Relaxed structures: Be on InAlAs2(001)

The contact is strained to fit the semiconductor's face, in one or more orientations, and the learned potential PET-MAD chose the terminations. DFT then relaxed each cell, with the semiconductor's middle held.

A periodic cell with two interfaces (Al16As32Be120In20), relaxed in r2SCAN:
188
Lattice="8.3112 0 0 0 8.3112 0 -1.9957 0.8703 40.641" pbc="T T T"
As 2.078 0 0
As 6.233 0 0
As 2.078 4.156 0
As 6.233 4.156 0
In 2.078 2.078 1.603
In 6.233 2.078 1.603
In 2.078 6.233 1.603
In 6.233 6.233 1.603
As 0 2.078 3.206
As 4.156 2.078 3.206
As 0 6.233 3.206
As 4.156 6.233 3.206
Al 0 4.156 4.554
Al 4.156 4.156 4.554
Al 0 8.311 4.554
Al 4.156 8.311 4.554
As 6.233 4.14 5.912
As 2.077 4.161 5.911
As 2.076 8.316 5.912
As 6.233 8.296 5.91
In 2.073 2.084 7.514
In 6.227 2.059 7.514
In 2.068 6.239 7.514
In 6.231 6.216 7.514
As -0.006 2.068 9.115
As 4.149 2.067 9.118
As -0.007 6.223 9.123
As 4.149 6.226 9.108
Al -0.011 4.14 10.483
Al 4.148 4.152 10.471
Al -0.006 8.307 10.482
Al 4.146 8.296 10.48
As 2.075 4.046 11.846
As 6.225 8.399 11.85
As 6.217 4.241 11.853
As 2.071 8.2 11.857
In 2.104 1.948 13.501
In 6.152 2.192 13.507
In 2.066 6.089 13.509
In 6.245 6.351 13.502
Be 4.588 1.195 15.641
Be -0.363 6.184 15.621
Be 4.048 7.3 15.629
Be 2.39 0.643 15.728
Be 0.707 2.316 15.671
Be 2.947 2.895 15.721
Be 5.147 3.431 15.699
Be 7.372 3.97 15.682
Be 1.262 4.525 15.7
Be 3.498 5.083 15.67
Be 6.269 7.855 15.713
Be 0.167 8.41 15.685
Be 6.839 1.731 15.775
Be 5.691 5.594 15.765
Be 1.825 6.778 15.79
Be 7.21 0.464 17.508
Be 1.101 1.038 17.488
Be 3.319 1.602 17.485
Be 5.524 2.145 17.491
Be -0.554 2.71 17.496
Be 1.656 3.249 17.494
Be 3.881 3.819 17.502
Be 6.106 4.337 17.5
Be -0.007 4.92 17.482
Be 2.211 5.461 17.498
Be 4.412 6.041 17.48
Be 6.646 6.573 17.496
Be 0.534 7.138 17.496
Be 2.786 7.689 17.508
Be 4.986 8.236 17.483
Be 2.381 0.653 19.271
Be 4.597 1.199 19.265
Be 6.816 1.756 19.275
Be 0.721 2.31 19.268
Be 2.936 2.869 19.271
Be 5.153 3.419 19.273
Be -0.94 3.976 19.273
Be 1.27 4.527 19.27
Be 3.49 5.085 19.27
Be 5.702 5.632 19.272
Be -0.387 6.187 19.264
Be 1.828 6.747 19.277
Be 4.048 7.299 19.268
Be 6.259 7.853 19.272
Be 0.166 8.408 19.277
Be 1.107 1.038 21.05
Be 3.325 1.592 21.049
Be 5.539 2.144 21.049
Be -0.554 2.699 21.047
Be 1.659 3.253 21.05
Be 3.877 3.81 21.048
Be 6.093 4.359 21.047
Be -0.002 4.917 21.05
Be 4.431 6.025 21.045
Be 0.552 7.131 21.047
Be 2.769 7.688 21.049
Be 4.984 8.24 21.048
Be 7.202 0.483 21.05
Be 2.216 5.469 21.05
Be 6.649 6.577 21.052
Be 2.383 0.65 22.826
Be 4.597 1.204 22.827
Be 6.814 1.757 22.827
Be 0.717 2.312 22.824
Be 2.934 2.865 22.825
Be 5.152 3.418 22.824
Be -0.942 3.973 22.826
Be 1.275 4.528 22.827
Be 3.49 5.082 22.826
Be 5.706 5.636 22.826
Be -0.388 6.19 22.825
Be 1.827 6.745 22.827
Be 4.043 7.297 22.822
Be 6.26 7.851 22.826
Be 0.166 8.406 22.828
Be 1.109 1.038 24.606
Be 3.323 1.589 24.605
Be 5.537 2.144 24.6
Be -0.557 2.697 24.599
Be 1.659 3.256 24.603
Be 3.877 3.805 24.6
Be 6.094 4.359 24.602
Be 0.001 4.913 24.61
Be 2.215 5.466 24.598
Be 4.434 6.022 24.601
Be 6.648 6.575 24.601
Be 0.556 7.131 24.599
Be 2.769 7.687 24.601
Be 4.991 8.24 24.606
Be -1.11 8.79 24.602
Be 2.377 0.651 26.383
Be 4.582 1.212 26.393
Be 6.808 1.742 26.359
Be 0.721 2.316 26.375
Be 2.938 2.857 26.37
Be 5.159 3.419 26.375
Be -0.943 3.985 26.382
Be 1.269 4.535 26.394
Be 3.48 5.091 26.372
Be 5.713 5.633 26.374
Be -0.391 6.187 26.378
Be 1.855 6.732 26.357
Be 4.051 7.302 26.374
Be 6.275 7.839 26.382
Be 0.156 8.426 26.384
Be -0.59 2.681 28.094
Be 3.863 3.821 28.125
Be 0.601 7.132 28.072
Be 1.105 1.035 28.232
Be 3.311 1.584 28.208
Be 5.55 2.134 28.152
Be 1.67 3.254 28.15
Be 6.087 4.359 28.19
Be 2.222 5.473 28.189
Be 4.445 5.996 28.156
Be 6.643 6.564 28.164
Be 2.765 7.683 28.151
Be 5.014 8.249 28.172
Be -1.111 8.787 28.218
Be 0.003 4.911 28.269
In 4.354 2.865 30.363
In 0.216 2.974 30.36
In -0.067 7.059 30.36
In 4.109 7.139 30.37
As 6.415 2.94 32.009
As 2.257 2.954 32.023
As 2.051 7.109 32.009
As 6.21 7.1 32.026
Al 2.155 0.871 33.383
Al 6.32 0.871 33.388
Al 2.162 5.034 33.385
Al 6.31 5.017 33.383
As 0.083 0.871 34.747
As 4.237 0.871 34.741
As 0.081 5.025 34.74
As 4.237 5.026 34.745
In 0.082 2.948 36.343
In 4.238 2.948 36.343
In 0.082 7.104 36.343
In 4.238 7.104 36.343
As 2.16 2.948 37.946
As 6.316 2.948 37.946
As 2.16 7.104 37.946
As 6.316 7.104 37.946
Al 2.16 0.87 39.293
Al 6.316 0.87 39.293
Al 2.16 5.026 39.293
Al 6.316 5.026 39.293

A periodic cell with two interfaces (Al16As36Be112In16), relaxed in r2SCAN:
180
Lattice="-8.3112 0 0 -4.1556 -8.3112 0 -1.4579 3.2464 39.0961" pbc="T T T"
As -6.233 -4.156 0
As -2.078 -4.156 0
As -6.233 0 0
As -2.078 0 0
In -10.389 -6.233 1.603
In -6.233 -6.233 1.603
In -6.233 -2.078 1.603
In -2.078 -2.078 1.603
As -8.311 -6.233 3.206
As -4.156 -6.233 3.206
As -8.311 -2.078 3.206
As -4.156 -2.078 3.206
Al -8.311 -4.156 4.554
Al -4.156 -4.156 4.554
Al -8.311 0 4.554
Al -4.156 0 4.554
As -10.394 -4.168 5.922
As -6.233 -4.142 5.893
As -6.24 0.013 5.919
As -2.076 -0.019 5.893
In -6.229 -6.237 7.456
In -6.266 -2.077 7.512
In -2.096 -2.083 7.518
In -10.41 -6.235 7.563
As -8.264 -6.239 9.093
As -4.226 -6.238 9.13
As -8.337 -2.138 9.138
As -4.189 -2.027 9.114
Al -4.138 -4.105 10.43
Al -8.273 -4.218 10.511
Al -8.28 -0.051 10.451
Al -4.109 0.04 10.494
As -10.418 -4.503 11.735
As -6.226 0.381 11.743
As -6.186 -3.939 11.874
As -2.031 -0.225 11.869
Be -11.258 -6.224 13.215
Be -7.251 -5.107 13.491
Be -3.092 -3.704 13.518
Be -7.263 -2.707 13.485
Be -3.104 -1.458 13.475
Be -7.244 -0.437 13.508
Be -3.085 0.944 13.494
Be -5.013 -5.053 13.689
Be -9.19 -3.844 13.724
Be -4.997 -2.658 13.697
Be -9.149 -1.501 13.695
Be -5.034 -0.313 13.732
Be -0.853 0.887 13.689
Be -9.055 -6.249 13.827
Be -6.275 -6.236 15.095
Be -10.434 -5.037 15.109
Be -10.425 -2.654 15.112
Be -6.273 -1.512 15.112
Be -6.271 0.884 15.111
Be -6.289 -3.87 15.16
Be -2.127 -0.287 15.162
Be -12.297 -6.239 15.36
Be -4.054 -3.888 15.418
Be -8.208 -0.274 15.412
Be -8.185 -4.979 15.456
Be -8.167 -2.683 15.475
Be -4.016 -1.484 15.473
Be -4.031 0.813 15.457
Be -9.499 -6.231 16.785
Be -5.343 -5.054 16.804
Be -9.493 -3.854 16.824
Be -5.346 -2.703 16.809
Be -9.505 -1.462 16.81
Be -5.333 -0.305 16.826
Be -1.183 0.892 16.802
Be -7.207 -6.236 17.148
Be -11.384 -5.057 17.121
Be -3.064 -2.683 17.145
Be -7.22 -1.472 17.139
Be -7.224 0.893 17.126
Be -7.231 -3.872 17.159
Be -3.076 -0.294 17.155
Be -12.702 -6.242 18.494
Be -8.541 -5.045 18.506
Be -4.379 -3.874 18.52
Be -8.55 -2.667 18.494
Be -4.393 -1.498 18.496
Be -8.536 -0.292 18.515
Be -4.382 0.881 18.504
Be -10.441 -6.236 18.84
Be -6.286 -5.063 18.843
Be -10.44 -1.494 18.848
Be -6.284 -0.309 18.839
Be -10.437 -3.869 18.851
Be -6.28 -2.683 18.855
Be -2.126 0.882 18.853
Be -7.591 -6.244 20.201
Be -11.745 -5.05 20.223
Be -7.588 -3.865 20.211
Be -3.438 -2.689 20.205
Be -7.591 -1.485 20.203
Be -3.429 -0.301 20.213
Be -7.59 0.883 20.209
Be -5.34 -6.247 20.548
Be -9.495 -5.062 20.542
Be -5.34 -1.504 20.538
Be -9.491 -0.312 20.541
Be -5.332 -3.875 20.554
Be -9.489 -2.684 20.558
Be -5.33 0.885 20.558
Be -10.8 -6.247 21.938
Be -6.636 -5.059 21.91
Be -10.801 -3.876 21.946
Be -6.652 -2.689 21.913
Be -2.488 -1.489 21.907
Be -6.64 -0.318 21.908
Be -2.494 0.869 21.92
Be -8.539 -6.24 22.25
Be -4.39 -5.067 22.238
Be -8.546 -1.505 22.233
Be -4.381 -0.311 22.237
Be -8.534 -3.884 22.255
Be -4.382 -2.684 22.26
Be -8.535 0.879 22.259
Be -5.689 -6.202 23.607
Be -5.691 -3.922 23.611
Be -9.866 -2.665 23.613
Be -5.685 -1.466 23.607
Be -9.841 -0.34 23.614
Be -5.714 0.854 23.608
Be -9.842 -5.067 23.65
Be -7.594 -5.064 23.897
Be -3.445 -1.48 23.895
Be -7.592 -0.337 23.894
Be -11.755 -6.256 23.989
Be -11.747 -3.869 23.992
Be -7.594 -2.711 23.964
Be -3.434 0.904 23.96
Be -8.918 -3.882 25.301
Be -4.773 -2.658 25.269
Be -8.883 -1.479 25.279
Be -4.735 -0.325 25.275
Be -8.926 0.857 25.274
Be -4.762 2.074 25.311
Be -4.701 -5.057 25.368
Be -10.766 -5.071 25.634
Be -6.612 -3.883 25.589
Be -10.812 -2.582 25.616
Be -6.609 -1.578 25.559
Be -2.443 -0.232 25.566
Be -6.652 0.787 25.616
Be -2.458 2.074 25.584
As -7.867 -5.05 27.1
As -3.719 -1.148 27.124
As -7.874 -0.65 27.128
As -12.048 -5.054 27.4
In -7.602 -2.856 28.743
In -3.437 1.062 28.741
In -11.839 -3.051 28.989
In -7.676 1.25 28.985
As -5.518 1.158 30.448
As -9.68 -2.959 30.451
As -5.64 -2.959 30.523
As -9.789 1.159 30.522
Al -9.741 -5.058 31.796
Al -5.628 -5.057 31.849
Al -9.767 -0.921 31.852
Al -5.61 -0.882 31.851
As -11.83 -5.063 33.169
As -7.698 -5.063 33.201
As -7.689 -0.9 33.202
As -3.533 -0.915 33.202
In -11.847 -2.987 34.798
In -7.691 -2.987 34.798
In -7.691 1.169 34.798
In -3.536 1.169 34.798
As -9.769 -2.987 36.401
As -5.614 -2.987 36.401
As -9.769 1.169 36.401
As -5.614 1.169 36.401
Al -9.769 -5.065 37.748
Al -5.614 -5.065 37.748
Al -9.769 -0.909 37.748
Al -5.614 -0.909 37.748
